Relaxed structures from a DFT study of an O vacancy near the interface of amorphous Al2O3 on ZnO(11-20)

They can include metastable forms and reference structures, such as a clean host or a free molecule. Learned potentials proposed many of the starting structures, and made any amorphous part.

A reaction's end (Al50HO138Zn64, charge +1), relaxed in r2SCAN:
253
Lattice="11.2082 0 0 0 10.4233 0 0 0 24.4161" pbc="T T T"
Zn 7.529 2.721 0.265
O 3.907 7.186 0.523
O 9.654 1.775 0.573
O 7.551 4.677 0.586
Zn 3.795 5.193 0.649
O 7.555 10.099 0.587
Zn 9.544 10.239 0.595
O 1.976 9.85 0.711
Zn 1.871 2.653 0.809
O 1.846 4.637 0.754
Zn 1.965 7.938 0.779
O 3.779 2.098 0.863
O 9.452 7.315 0.852
Zn 7.625 7.999 0.865
Zn 3.715 0.095 0.977
Zn 9.291 5.298 0.994
O 6.739 2.121 2.141
Zn 10.351 2.537 2.249
Zn 6.65 5.218 2.199
Zn 6.73 0.165 2.315
O 4.744 4.665 2.269
Zn 4.825 7.816 2.271
O 4.891 9.806 2.314
O 10.392 9.786 2.306
Zn 1.041 10.406 2.311
O 1.034 1.967 2.368
Zn 4.895 2.706 2.405
O 10.411 4.531 2.359
O 1.123 7.197 2.419
O 6.677 7.209 2.351
Zn 10.481 7.838 2.448
Zn 1.033 5.247 2.486
Zn 7.623 2.63 3.836
O 3.922 1.958 3.927
O 9.474 1.958 3.897
O 7.588 4.6 3.864
O 3.917 7.198 3.902
O 2.053 9.799 3.914
O 7.625 9.785 3.867
Zn 9.487 10.408 3.932
Zn 2.046 2.563 3.957
O 2.043 4.54 3.981
Zn 3.891 5.225 3.956
Zn 9.461 5.166 3.999
O 9.489 7.142 3.986
Zn 2.059 7.832 4.021
Zn 7.625 7.8 3.968
Zn 3.925 10.399 3.956
O 6.728 1.937 5.471
Zn 10.451 2.546 5.498
Zn 4.864 2.568 5.547
O 4.839 4.544 5.541
Zn 6.708 5.17 5.521
O 4.876 9.741 5.529
O 10.463 9.729 5.503
Zn 1.115 10.371 5.541
Zn 6.735 10.381 5.524
O 1.108 1.922 5.559
O 10.454 4.52 5.563
Zn 1.111 5.151 5.61
O 1.117 7.128 5.6
O 6.716 7.144 5.584
Zn 4.854 7.768 5.551
Zn 10.456 7.753 5.585
O 9.538 1.888 7.129
Zn 7.674 2.524 7.09
O 7.66 4.501 7.126
O 2.081 9.709 7.129
O 7.685 9.714 7.129
Zn 3.943 10.347 7.138
Zn 9.547 10.336 7.121
O 3.938 1.902 7.155
Zn 2.072 2.528 7.152
O 2.063 4.502 7.211
Zn 3.927 5.138 7.177
Zn 9.53 5.118 7.188
O 3.937 7.113 7.184
O 9.53 7.092 7.203
Zn 2.067 7.735 7.205
Zn 7.669 7.739 7.188
O 6.772 1.868 8.742
Zn 4.92 2.528 8.723
Zn 10.502 2.511 8.695
Zn 6.738 5.127 8.726
O 4.917 9.689 8.729
O 10.51 9.664 8.731
Zn 1.158 10.328 8.729
Zn 6.772 10.316 8.749
O 1.157 1.883 8.804
O 4.871 4.501 8.81
O 10.485 4.48 8.819
Zn 1.149 5.101 8.833
Zn 4.9 7.717 8.777
Zn 10.492 7.686 8.78
O 1.154 7.079 8.862
O 6.771 7.101 8.861
Zn 2.185 2.532 10.317
Zn 7.704 2.5 10.309
O 2.149 9.658 10.305
Zn 3.999 10.34 10.298
Zn 9.559 10.311 10.265
O 4.036 1.899 10.386
O 9.577 1.856 10.367
O 7.66 4.474 10.353
Zn 3.967 5.104 10.423
Zn 9.536 5.052 10.416
Zn 2.187 7.691 10.38
Zn 7.699 7.714 10.443
O 7.709 9.684 10.416
O 2.083 4.504 10.496
O 9.55 7.041 10.472
O 4.046 7.078 10.47
Zn 10.683 2.48 11.794
Zn 10.606 7.675 11.904
O 4.945 9.687 11.937
Zn 1.341 10.26 11.945
O 1.3 1.812 12.023
Zn 4.901 2.5 12.028
Zn 6.799 5.099 11.978
O 10.62 9.682 11.952
O 6.82 1.864 12.065
O 10.514 4.41 12.102
Zn 4.927 7.68 12.107
Zn 6.818 10.234 12.066
O 4.91 4.516 12.167
Zn 1.208 5.072 12.172
O 1.241 7.114 12.202
O 6.847 7.058 12.389
O 8.049 4.266 13.229
O 2.613 9.422 13.249
O 8.233 9.259 13.323
Al 9.681 10.237 13.332
O 3.717 1.59 13.358
O 9.297 1.592 13.374
Al 7.749 2.552 13.419
Al 2.146 2.37 13.543
O 2.47 4.143 13.472
O 3.711 6.791 13.477
Al 4.136 10.3 13.456
Al 2.222 7.757 13.562
Al 9.745 4.771 13.717
Al 4.003 5.032 13.655
O 9.555 6.773 13.736
Al 7.904 7.566 13.723
O 0.647 2.682 14.426
O 0.259 5.337 14.382
O 5.5 10.011 14.464
O 10.848 0.077 14.622
O 6.776 2.084 14.82
Al 10.383 1.89 14.871
O 1 8.086 14.921
O 4.913 4.303 14.979
Al 10.937 6.861 14.977
O 9.561 3.614 15.123
Al 1.333 4.235 15.356
Al 6.575 0.425 15.46
O 7.535 7.344 15.462
H 8.273 9.443 15.468
Al 0.857 9.785 15.713
O 8.349 10.386 15.672
O 2.264 0.317 15.796
O 2.723 5.535 15.816
O 2.486 2.992 16.008
Al 6.116 3.267 15.971
Al 3.755 4.147 16.403
O 6.918 4.853 16.404
O 4.907 7.737 16.361
O 10.086 1.724 16.631
Al 6.138 6.457 16.56
O 10.225 6.684 16.562
Al 10.012 3.491 16.848
Al 3.048 1.476 16.905
O 0.341 4.372 16.912
Al 8.635 7.306 16.884
O 4.683 2.679 16.983
Al 3.4 6.758 17.032
O 6.201 0.093 17.128
Al 9.409 0.124 17.219
O 11.031 9.673 17.23
O 7.268 2.622 17.343
O 4.635 5.446 17.52
Al 4.945 9.148 17.68
O 1.692 6.896 17.761
O 8.693 8.83 17.758
O 3.82 0.052 17.891
Al 7.455 4.272 17.978
Al 0.201 5.914 18.012
O 7.273 6.798 17.986
O 9.196 4.421 18.152
Al 6.925 1.218 18.332
O 2.091 1.619 18.5
O 3.887 7.868 18.487
O 8.588 0.715 18.705
O 2.803 4.201 18.838
Al 11.081 8.994 18.895
Al 7.53 8.293 19.013
Al 1.312 3.095 19.128
Al 4.523 4.525 19.095
O 10.577 7.27 19.107
Al 2.36 7.686 19.213
O 6.062 9.22 19.214
Al 2.759 0.173 19.276
O 6.274 4.153 19.278
O 10.83 2.419 19.363
O 0.383 4.771 19.429
O 1.592 9.247 19.353
Al 9.956 3.979 19.799
O 6.221 1.521 20.007
Al 9.657 1.283 20.124
O 10.357 9.957 20.186
O 8.601 2.809 20.279
O 2.148 6.652 20.52
Al 6.951 3.147 20.648
O 8.113 7.791 20.555
Al 5.642 10.323 20.566
Al 2.325 4.839 20.726
Al 9.737 6.973 20.709
O 3.851 10.34 20.714
O 4.184 4.769 20.814
O 1.777 3.08 20.878
O 9.433 5.243 20.943
O 11.019 7.673 21.753
O 6.844 4.444 21.853
O 6.626 9.685 21.875
O 1.344 0.209 22.023
O 10.109 1.19 21.957
Al 10.856 9.938 21.962
Al 1.627 2.013 22.223
Al 5.254 5.128 22.166
O 5.427 6.888 22.163
Al 1.569 7.113 22.188
Al 7.074 7.821 22.186
O 1.807 5.29 22.396
Al 3.076 10.14 22.419
Al 8.619 4.965 22.6
O 2.892 8.298 22.554
O 3.262 1.609 22.755
O 8.485 6.835 22.783
O 8.733 3.271 23.041
Al 10.09 2.289 23.363
Al 4.547 7.958 23.44
O 10.142 9.247 23.44
O 0.634 2.829 23.479
O 4.582 4.196 23.521
O 6.102 1.607 23.593
O 10.257 5.314 23.611
Al 10.201 7.395 23.585
O 4.495 9.836 23.584
Al 6.336 10.199 23.64
Al 4.534 2.421 23.695
Al 0.799 5.062 23.789
O 6.365 8.273 23.847
O 0.827 6.997 23.924

A reaction's end (Al50HO138Zn64, charge +1), relaxed in r2SCAN:
253
Lattice="11.2082 0 0 0 10.4233 0 0 0 24.4161" pbc="T T T"
Zn 7.52 2.717 0.265
O 3.921 7.181 0.524
O 9.681 1.754 0.58
Zn 3.814 5.182 0.628
O 7.56 10.075 0.605
Zn 9.554 10.218 0.592
O 7.544 4.626 0.702
Zn 1.86 2.64 0.803
O 1.856 4.632 0.752
O 9.464 7.296 0.844
Zn 1.966 7.925 0.774
Zn 7.629 7.954 0.84
O 1.982 9.83 0.799
O 3.776 2.099 0.86
Zn 9.3 5.267 0.944
Zn 3.725 0.091 0.956
O 6.721 2.098 2.192
Zn 6.726 0.142 2.32
Zn 10.337 2.533 2.258
O 4.723 4.664 2.29
Zn 6.633 5.22 2.258
Zn 4.816 7.818 2.265
O 4.872 9.809 2.342
O 10.374 9.784 2.347
O 1.031 1.976 2.39
Zn 4.88 2.699 2.408
O 10.401 4.531 2.37
O 1.115 7.192 2.437
O 6.673 7.217 2.368
Zn 10.469 7.828 2.441
Zn 1.024 10.41 2.355
Zn 1.028 5.24 2.47
O 9.472 1.969 3.932
Zn 7.612 2.631 3.858
O 7.58 4.604 3.92
O 3.904 7.214 3.916
O 7.609 9.797 3.911
O 3.902 1.973 3.952
Zn 2.023 2.576 3.984
O 2.018 4.557 4.004
Zn 3.867 5.237 3.961
Zn 9.455 5.175 3.998
O 9.481 7.157 4.01
Zn 2.039 7.843 4.032
Zn 7.615 7.812 3.98
O 2.024 9.813 3.984
Zn 3.901 10.411 3.966
Zn 9.476 10.414 3.97
O 6.712 1.959 5.512
Zn 10.429 2.564 5.544
O 1.093 1.95 5.606
Zn 4.845 2.588 5.566
O 10.429 4.543 5.59
O 4.815 4.569 5.56
Zn 1.085 5.176 5.625
Zn 6.687 5.193 5.55
O 1.097 7.156 5.63
O 6.697 7.17 5.609
Zn 4.833 7.795 5.56
Zn 10.432 7.78 5.611
O 4.841 9.77 5.565
O 10.424 9.76 5.584
Zn 1.082 10.396 5.601
Zn 6.708 10.402 5.554
Zn 7.661 2.548 7.128
O 7.642 4.527 7.147
O 3.916 1.935 7.178
O 9.528 1.915 7.188
Zn 2.046 2.556 7.214
O 2.035 4.535 7.231
Zn 9.511 5.145 7.219
Zn 3.897 5.168 7.19
O 3.909 7.146 7.191
O 9.51 7.126 7.237
Zn 2.037 7.769 7.242
Zn 7.646 7.768 7.218
O 2.031 9.746 7.207
O 7.648 9.742 7.165
Zn 3.898 10.379 7.171
Zn 9.515 10.358 7.227
Zn 6.712 5.148 8.749
O 6.752 1.895 8.767
Zn 4.892 2.546 8.766
Zn 10.483 2.514 8.789
O 4.845 4.526 8.807
O 10.46 4.494 8.83
Zn 10.46 7.727 8.834
Zn 4.862 7.756 8.796
O 4.858 9.728 8.764
Zn 6.729 10.338 8.798
Zn 1.099 10.36 8.825
O 1.15 1.918 8.863
Zn 1.119 5.123 8.865
O 1.123 7.108 8.882
O 6.734 7.125 8.873
O 10.446 9.705 8.857
Zn 7.728 2.487 10.343
O 7.663 4.468 10.32
O 9.597 1.841 10.436
O 3.997 1.918 10.395
Zn 3.917 5.118 10.425
O 3.979 7.097 10.438
Zn 2.115 7.736 10.447
O 2.043 9.701 10.408
O 7.682 9.687 10.395
Zn 3.899 10.357 10.35
Zn 2.127 2.523 10.466
O 2.047 4.514 10.494
Zn 9.537 5.043 10.468
O 9.532 7.043 10.472
Zn 7.676 7.725 10.477
Zn 9.559 10.276 10.526
O 4.913 9.7 11.906
O 6.812 1.85 12.032
Zn 10.662 2.385 11.987
Zn 6.796 5.057 11.976
Zn 10.502 7.663 12.012
O 1.322 1.79 12.14
Zn 4.893 2.471 12.058
O 10.513 4.369 12.079
O 4.904 4.501 12.093
Zn 4.883 7.713 12.082
Zn 1.213 10.241 12.144
Zn 6.793 10.221 12.1
Zn 1.166 5.079 12.209
O 1.207 7.134 12.191
O 10.514 9.625 12.199
O 6.784 7.029 12.284
O 8.042 4.197 13.157
O 8.096 9.225 13.203
O 2.649 9.383 13.234
O 3.742 1.588 13.38
O 9.305 1.55 13.399
Al 7.767 2.493 13.412
O 2.476 4.175 13.413
O 3.719 6.775 13.41
O 9.423 6.647 13.528
Al 4.148 10.293 13.493
Al 4.017 5.027 13.591
Al 2.221 7.729 13.578
Al 9.722 4.8 13.686
Al 7.84 7.548 13.654
Al 2.19 2.39 13.756
Al 9.553 10.055 13.838
O 0.224 5.506 14.344
O 0.572 2.861 14.354
O 5.581 9.975 14.391
O 11.075 0.242 14.592
O 6.772 2.008 14.777
Al 10.4 1.937 14.855
O 4.941 4.274 14.889
Al 10.816 7.069 14.934
H 9.883 8.502 14.867
O 1.117 8.086 14.966
O 9.523 3.677 15.104
Al 1.307 4.367 15.272
Al 6.805 0.266 15.355
O 7.468 7.242 15.358
O 8.573 0.008 15.479
O 2.413 0.32 15.717
Al 0.964 9.811 15.682
O 2.526 2.973 15.752
O 2.745 5.546 15.75
Al 6.12 3.188 15.923
Al 3.769 4.153 16.284
O 4.91 7.714 16.309
O 6.888 4.793 16.382
Al 6.17 6.434 16.498
O 10.183 1.802 16.626
O 10.194 6.633 16.551
Al 8.642 7.436 16.71
Al 3.138 1.489 16.843
Al 10.058 3.555 16.787
O 4.641 2.69 16.931
O 0.4 4.402 16.861
Al 3.421 6.765 16.99
O 6.328 10.404 17.024
Al 9.463 0.152 17.072
O 11.119 9.731 17.187
O 7.227 2.553 17.309
O 4.626 5.429 17.462
Al 5.009 9.128 17.614
O 1.73 6.893 17.726
O 8.783 8.865 17.725
O 3.927 0.077 17.86
Al 7.471 4.193 17.913
Al 0.208 5.947 17.941
O 7.3 6.873 17.874
O 9.201 4.367 18.127
Al 6.981 1.116 18.267
O 2.147 1.635 18.421
O 3.917 7.887 18.455
O 8.669 0.728 18.629
O 2.812 4.203 18.824
Al 11.098 9.042 18.837
Al 7.603 8.293 18.949
Al 4.538 4.518 19.033
Al 1.34 3.091 19.098
O 10.655 7.307 19.08
Al 2.815 0.179 19.204
O 6.292 4.143 19.226
Al 2.379 7.696 19.172
O 6.131 9.233 19.176
O 1.628 9.273 19.31
O 10.885 2.406 19.394
O 0.39 4.777 19.369
Al 9.986 3.966 19.755
O 6.271 1.49 19.954
Al 9.686 1.272 20.083
O 10.389 9.954 20.187
O 8.636 2.798 20.282
O 2.175 6.665 20.494
O 8.15 7.777 20.521
Al 5.676 10.309 20.524
Al 6.969 3.127 20.571
Al 9.794 6.976 20.632
Al 2.356 4.844 20.681
O 3.881 10.344 20.681
O 4.216 4.765 20.77
O 1.811 3.081 20.857
O 9.467 5.249 20.899
O 6.866 4.408 21.81
O 11.026 7.639 21.756
O 6.629 9.672 21.867
O 1.361 0.208 22.036
O 10.113 1.188 21.963
Al 10.867 9.948 21.957
Al 5.28 5.108 22.124
Al 1.647 2.015 22.201
O 5.443 6.87 22.155
Al 1.591 7.109 22.159
Al 7.09 7.805 22.151
O 1.839 5.288 22.37
Al 3.106 10.14 22.371
Al 8.645 4.959 22.516
O 2.912 8.298 22.544
O 3.285 1.607 22.741
O 8.463 6.801 22.793
O 8.757 3.303 23.091
Al 10.102 2.285 23.362
Al 4.559 7.946 23.424
O 10.159 9.231 23.438
O 0.655 2.829 23.474
O 4.612 4.191 23.507
O 6.116 1.593 23.631
O 10.284 5.324 23.588
Al 10.216 7.37 23.557
O 4.5 9.832 23.586
Al 6.349 10.181 23.636
Al 4.546 2.416 23.689
Al 0.829 5.059 23.762
O 6.373 8.264 23.836
O 0.858 6.989 23.915

A reaction's end (Al50HO138Zn64, charge +1), relaxed in r2SCAN:
253
Lattice="11.2082 0 0 0 10.4233 0 0 0 24.4161" pbc="T T T"
Zn 7.541 2.709 0.272
O 3.917 7.177 0.528
O 9.652 1.767 0.568
O 7.552 4.652 0.622
Zn 3.805 5.182 0.649
O 7.555 10.086 0.609
Zn 9.547 10.23 0.602
O 1.98 9.84 0.749
Zn 1.867 2.644 0.807
O 1.851 4.634 0.755
Zn 1.972 7.931 0.789
O 3.78 2.094 0.867
O 9.459 7.31 0.852
Zn 7.629 7.983 0.87
Zn 3.72 0.091 0.986
Zn 9.295 5.289 0.983
O 6.732 2.108 2.163
Zn 6.646 5.207 2.218
Zn 6.726 0.153 2.335
Zn 10.34 2.529 2.252
O 4.738 4.658 2.283
Zn 4.822 7.81 2.279
O 4.883 9.8 2.339
O 10.38 9.784 2.33
Zn 1.033 10.403 2.334
O 1.027 1.966 2.373
Zn 4.889 2.697 2.416
O 10.405 4.526 2.366
O 1.118 7.19 2.428
O 6.675 7.202 2.36
Zn 1.028 5.239 2.485
Zn 10.476 7.832 2.455
O 3.907 1.956 3.94
O 9.467 1.956 3.909
Zn 7.612 2.622 3.854
O 7.581 4.593 3.886
O 3.904 7.197 3.909
O 7.611 9.785 3.906
Zn 2.029 2.561 3.967
O 2.029 4.54 3.993
Zn 3.877 5.222 3.961
Zn 9.454 5.164 4.002
O 9.481 7.143 3.999
Zn 2.045 7.83 4.031
Zn 7.616 7.799 3.976
O 2.032 9.8 3.952
Zn 3.908 10.397 3.972
Zn 9.477 10.405 3.959
O 6.71 1.935 5.494
Zn 10.43 2.548 5.518
Zn 6.693 5.169 5.531
O 1.089 1.926 5.573
Zn 4.846 2.569 5.559
O 4.822 4.547 5.554
O 10.435 4.524 5.579
Zn 1.092 5.156 5.616
O 1.096 7.134 5.613
O 6.697 7.146 5.591
Zn 4.833 7.769 5.558
Zn 10.434 7.757 5.605
O 4.851 9.743 5.559
O 10.43 9.737 5.558
Zn 1.088 10.374 5.574
Zn 6.714 10.379 5.562
Zn 7.649 2.519 7.114
O 7.642 4.498 7.138
O 3.917 1.91 7.172
O 9.516 1.897 7.154
Zn 2.05 2.536 7.166
O 2.042 4.511 7.222
Zn 3.906 5.144 7.184
Zn 9.509 5.124 7.202
O 3.905 7.122 7.187
O 9.507 7.103 7.23
Zn 2.035 7.746 7.22
Zn 7.648 7.748 7.188
O 2.041 9.723 7.183
O 7.644 9.724 7.197
Zn 9.512 10.345 7.18
Zn 3.91 10.356 7.158
Zn 4.897 2.529 8.744
Zn 10.476 2.525 8.723
Zn 6.709 5.135 8.721
O 1.128 1.895 8.813
O 6.752 1.856 8.781
O 4.85 4.504 8.82
O 10.464 4.495 8.835
Zn 1.126 5.12 8.838
O 6.721 7.114 8.848
Zn 4.848 7.74 8.781
Zn 10.454 7.706 8.816
O 4.871 9.714 8.775
O 10.427 9.684 8.829
Zn 1.081 10.339 8.768
Zn 6.741 10.305 8.826
O 1.117 7.098 8.876
Zn 2.135 2.549 10.336
Zn 7.712 2.55 10.301
O 7.668 4.514 10.341
Zn 3.835 10.369 10.279
O 3.996 1.923 10.405
O 9.562 1.873 10.399
Zn 3.931 5.122 10.421
Zn 9.552 5.075 10.448
Zn 2.135 7.72 10.404
Zn 7.653 7.663 10.421
O 2.001 9.683 10.39
Zn 9.55 10.331 10.419
O 2.053 4.521 10.501
O 3.992 7.092 10.46
O 9.528 7.07 10.525
O 7.67 9.662 10.618
Zn 10.645 2.459 11.867
O 4.768 9.682 11.887
Zn 6.505 0.047 11.999
O 1.282 1.825 12.043
Zn 4.84 2.568 12.045
Zn 6.783 5.067 11.971
Zn 10.591 7.731 11.956
O 6.797 1.992 12.07
O 10.515 4.415 12.12
Zn 4.896 7.689 12.088
Zn 1.211 10.263 12.079
O 4.891 4.561 12.165
Zn 1.202 5.095 12.19
O 1.225 7.14 12.22
H 8.21 9.109 12.193
O 10.486 9.703 12.187
O 6.807 7.026 12.377
O 8.058 4.311 13.25
O 8.208 9.126 13.185
O 2.575 9.447 13.323
O 3.714 1.607 13.382
O 9.308 1.618 13.416
Al 2.151 2.409 13.534
Al 7.772 2.593 13.45
O 2.497 4.17 13.45
O 3.71 6.821 13.482
Al 4.109 10.312 13.485
Al 2.211 7.769 13.584
Al 9.769 4.801 13.735
Al 4.011 5.066 13.681
Al 7.847 7.424 13.75
Al 9.571 10.235 13.726
O 9.548 6.772 13.765
O 5.673 10.06 14.231
O 0.676 2.767 14.425
O 0.294 5.38 14.382
O 11.045 0.204 14.621
O 6.841 2.039 14.832
Al 10.438 1.954 14.883
O 1.009 8.1 14.949
O 4.944 4.283 14.968
Al 10.947 6.881 15.008
O 9.588 3.661 15.138
Al 6.823 0.283 15.339
Al 1.362 4.271 15.368
O 7.47 7.234 15.441
O 8.586 10.279 15.392
Al 0.96 9.821 15.725
O 2.424 0.275 15.843
O 2.768 5.547 15.787
O 2.504 3.006 16.022
Al 6.141 3.195 15.983
O 4.919 7.726 16.335
Al 3.789 4.152 16.392
O 6.91 4.797 16.446
O 10.126 1.753 16.626
Al 6.137 6.411 16.58
O 10.203 6.693 16.567
Al 8.607 7.347 16.821
Al 3.136 1.501 16.927
Al 10.047 3.512 16.858
O 0.366 4.412 16.913
O 4.696 2.68 16.991
Al 3.424 6.774 17.02
O 6.331 10.419 16.994
Al 9.425 0.089 17.069
O 11.082 9.687 17.195
O 7.269 2.558 17.355
O 4.642 5.452 17.525
Al 5.009 9.147 17.642
O 8.732 8.839 17.72
O 1.727 6.895 17.753
O 3.967 0.109 17.939
Al 7.477 4.19 17.988
Al 0.222 5.933 18.023
O 7.271 6.843 17.964
O 9.21 4.406 18.16
Al 6.962 1.114 18.294
O 2.144 1.612 18.5
O 3.918 7.901 18.472
O 8.652 0.691 18.631
O 2.822 4.198 18.842
Al 11.107 9.023 18.861
Al 7.586 8.311 18.991
Al 1.348 3.082 19.13
Al 4.541 4.518 19.098
O 10.626 7.291 19.104
Al 2.39 7.698 19.204
O 6.134 9.275 19.178
Al 2.825 0.169 19.268
O 6.286 4.134 19.279
O 1.63 9.265 19.32
O 10.867 2.421 19.351
O 0.411 4.777 19.435
Al 9.986 3.973 19.797
O 6.271 1.494 19.986
Al 9.687 1.268 20.073
O 10.388 9.952 20.179
O 8.631 2.795 20.261
O 2.174 6.665 20.514
O 8.143 7.798 20.545
Al 6.976 3.119 20.632
Al 5.672 10.32 20.561
Al 2.333 4.844 20.717
Al 9.769 6.98 20.688
O 3.885 10.325 20.726
O 4.196 4.771 20.814
O 1.798 3.077 20.882
O 9.456 5.248 20.93
O 6.862 4.421 21.841
O 11.033 7.67 21.758
O 10.126 1.19 21.939
O 6.637 9.672 21.881
O 1.363 0.198 22.031
Al 10.869 9.94 21.958
Al 1.643 2.003 22.223
Al 5.276 5.114 22.161
O 5.446 6.875 22.165
Al 1.585 7.117 22.184
Al 7.089 7.814 22.182
O 1.811 5.294 22.387
Al 3.098 10.134 22.419
Al 8.641 4.962 22.574
O 2.911 8.293 22.56
O 3.281 1.601 22.755
O 8.49 6.824 22.783
O 8.754 3.276 23.043
Al 10.101 2.277 23.354
Al 4.562 7.947 23.444
O 10.148 9.248 23.439
O 0.647 2.81 23.482
O 4.6 4.189 23.523
O 6.116 1.597 23.606
O 10.27 5.318 23.608
Al 10.21 7.393 23.582
O 4.505 9.828 23.602
Al 4.547 2.413 23.701
Al 6.346 10.187 23.651
Al 0.812 5.073 23.788
O 6.378 8.263 23.849
O 0.841 6.999 23.925
